Relaxed structures from a DFT study of the aqueous cleavage of the Ga-P bond of Ga(OH)2(H2O)-PH2 (a cluster model of GaP) by acetic acid; 3 further explicit waters

They can include metastable forms and fragments. Learned potentials proposed many of the starting structures.

The reactants' complex (2 C, 1 Ga, 16 H, 8 O and 1 P atoms, singlet), relaxed in B3LYP-D4 in a continuum of water:
28
pbc="F F F"
O -2.904 -0.431 0.027
Ga -1.261 -1.268 -0.14
O -0.177 -0.656 1.366
O -0.389 -0.212 -1.517
P -1.036 -3.544 -0.557
O 2.3 -0.819 0.821
C 2.803 -0.687 -0.335
C 4.31 -0.781 -0.462
O 2.133 -0.453 -1.385
O -0.694 1.791 2.229
O -2.772 2.153 0.522
O -0.98 2.358 -1.507
H -3.565 -0.988 0.465
H -0.363 0.28 1.686
H 0.64 -0.292 -1.432
H -0.619 0.769 -1.525
H 0.326 -3.559 -0.145
H -1.537 -3.916 0.722
H 0.828 -0.703 1.122
H 4.606 -1.109 -1.468
H 4.731 0.225 -0.293
H 4.729 -1.454 0.299
H -1.467 2.059 1.672
H 0.021 2.397 1.979
H -2.956 1.18 0.373
H -3.625 2.591 0.655
H -1.697 2.428 -0.828
H -1.387 2.64 -2.341

The products' complex (2 C, 1 Ga, 16 H, 8 O and 1 P atoms, singlet), relaxed in B3LYP-D4 in a continuum of water:
28
pbc="F F F"
O -1.098 1.656 -1.306
Ga 0.002 0.63 -0.251
O -0.261 0.534 1.568
O -0.48 -1.15 -0.851
P 1.749 -2.995 0.74
O 1.714 2.633 0.069
C 2.388 1.739 -0.464
C 3.846 1.881 -0.791
O 1.838 0.593 -0.772
O -3.65 0.78 -1.469
O -2.509 -0.757 2.318
O -2.917 -1.563 -0.261
H -1.011 2.601 -1.113
H -0.062 1.371 2.014
H -1.464 -1.392 -0.625
H 0.102 -1.84 -0.451
H 2.508 -2.19 1.626
H 2.857 -3.632 0.127
H 1.477 -4.03 1.67
H 4.413 1.097 -0.266
H 3.993 1.723 -1.871
H 4.219 2.871 -0.503
H -2.728 1.153 -1.45
H -3.877 0.707 -2.408
H -1.697 -0.225 2.097
H -3.156 -0.113 2.642
H -3.303 -0.771 -0.715
H -2.893 -1.312 0.698

An intermediate (2 C, 1 Ga, 16 H, 8 O and 1 P atoms, singlet), relaxed in B3LYP-D4 in a continuum of water:
28
pbc="F F F"
O 1.799 -0.784 -0.442
Ga 1.033 0.39 0.933
O 1.28 2.06 0.165
O 0.664 -0.529 -2.773
P 1.831 -0.177 3.043
O -0.851 0.091 0.616
C -1.49 -0.956 1.067
C -2.973 -0.952 0.806
O -0.925 -1.89 1.653
O 1.26 -3.172 0.542
O -0.121 3.368 -1.704
O -1.452 0.974 -2.002
H 1.685 -1.743 -0.163
H 1.772 2.65 0.753
H -0.132 0.04 -2.584
H 1.204 -0.019 -3.397
H 2.501 1.061 3.244
H 0.637 0.241 3.693
H -1.057 1.879 -1.999
H -3.411 0 1.14
H -3.461 -1.796 1.308
H -3.138 -1.026 -0.281
H 1.915 -3.42 1.214
H 0.443 2.922 -1.014
H 0.483 3.567 -2.435
H 1.385 -0.684 -1.364
H 0.505 -2.791 1.047
H -1.384 0.695 -1.065

An intermediate (2 C, 1 Ga, 16 H, 8 O and 1 P atoms, singlet), relaxed in B3LYP-D4 in a continuum of water:
28
pbc="F F F"
O -0.056 0.037 -2.123
Ga -0.246 0.709 -0.399
O -0.155 -0.538 1.111
O -0.847 2.403 0.082
P -2.79 0.079 -0.617
O 1.699 1.169 -0.21
C 2.586 0.725 0.611
C 3.976 1.284 0.445
O 2.341 -0.12 1.504
O -1.669 1.823 2.66
O -0.83 -2.963 0.44
O -0.617 -2.593 -2.227
H 0.856 0.151 -2.433
H -0.417 -1.494 0.891
H 0.818 -0.521 1.403
H -1.751 -3.149 0.679
H -3.505 0.804 -1.593
H -3.165 -1.232 -0.97
H -1.414 2.125 1.755
H 4.666 0.864 1.187
H 3.942 2.38 0.543
H 4.338 1.058 -0.571
H -3.631 0.284 0.496
H -0.099 3.015 0.166
H -1.341 0.91 2.681
H -0.821 -2.898 -0.553
H -1.443 -2.697 -2.723
H -0.427 -1.614 -2.235

An intermediate (2 C, 1 Ga, 16 H, 8 O and 1 P atoms, singlet), relaxed in B3LYP-D4 in a continuum of water:
28
pbc="F F F"
O -0.815 -0.075 -1.583
Ga -1.158 0.41 0.17
O 0.071 -0.17 1.44
O -2.882 -0.193 0.49
P -1.023 2.817 0.389
O 1.491 1.625 -0.801
C 2.478 1.387 -0.102
C 3.85 1.919 -0.406
O 2.416 0.645 0.983
O -2.538 -2.921 0.262
O -0.264 -2.901 1.782
O -1.212 -2.667 -2.166
H 0.066 0.258 -1.817
H 0.014 -1.146 1.58
H 1.447 0.293 1.16
H -1.089 -2.988 1.236
H -0.813 3.501 -0.818
H -2.153 3.456 0.926
H -2.764 -1.966 0.388
H 4.191 2.546 0.433
H 3.842 2.507 -1.331
H 4.559 1.081 -0.497
H 0.021 3.264 1.213
H -3.198 0.07 1.367
H -2.135 -2.941 -0.638
H 0.406 -3.412 1.304
H -1.044 -1.698 -2.005
H -1.765 -2.701 -2.96

A reactant or product on its own (1 Ga, 6 H, 3 O and 1 P atoms, singlet), relaxed in B3LYP-D4 in a continuum of water:
11
pbc="F F F"
O -1.151 -0.376 1.801
Ga -0.416 0.372 0.276
O -0.012 2.095 0.812
O 1.518 -0.405 0.326
P -1.247 -0.12 -1.848
H -1.547 -1.241 1.62
H 0.282 2.644 0.07
H 1.588 -1.322 0.006
H 1.93 -0.399 1.209
H -0.044 0.25 -2.509
H -0.902 -1.498 -1.764

A reactant or product on its own (3 H and 1 P atoms, singlet), relaxed in B3LYP-D4 in a continuum of water:
4
pbc="F F F"
P -0.344 -0.447 -0.029
H -0.776 0.859 -0.383
H 0.26 -0.038 1.191
H 0.86 -0.374 -0.779
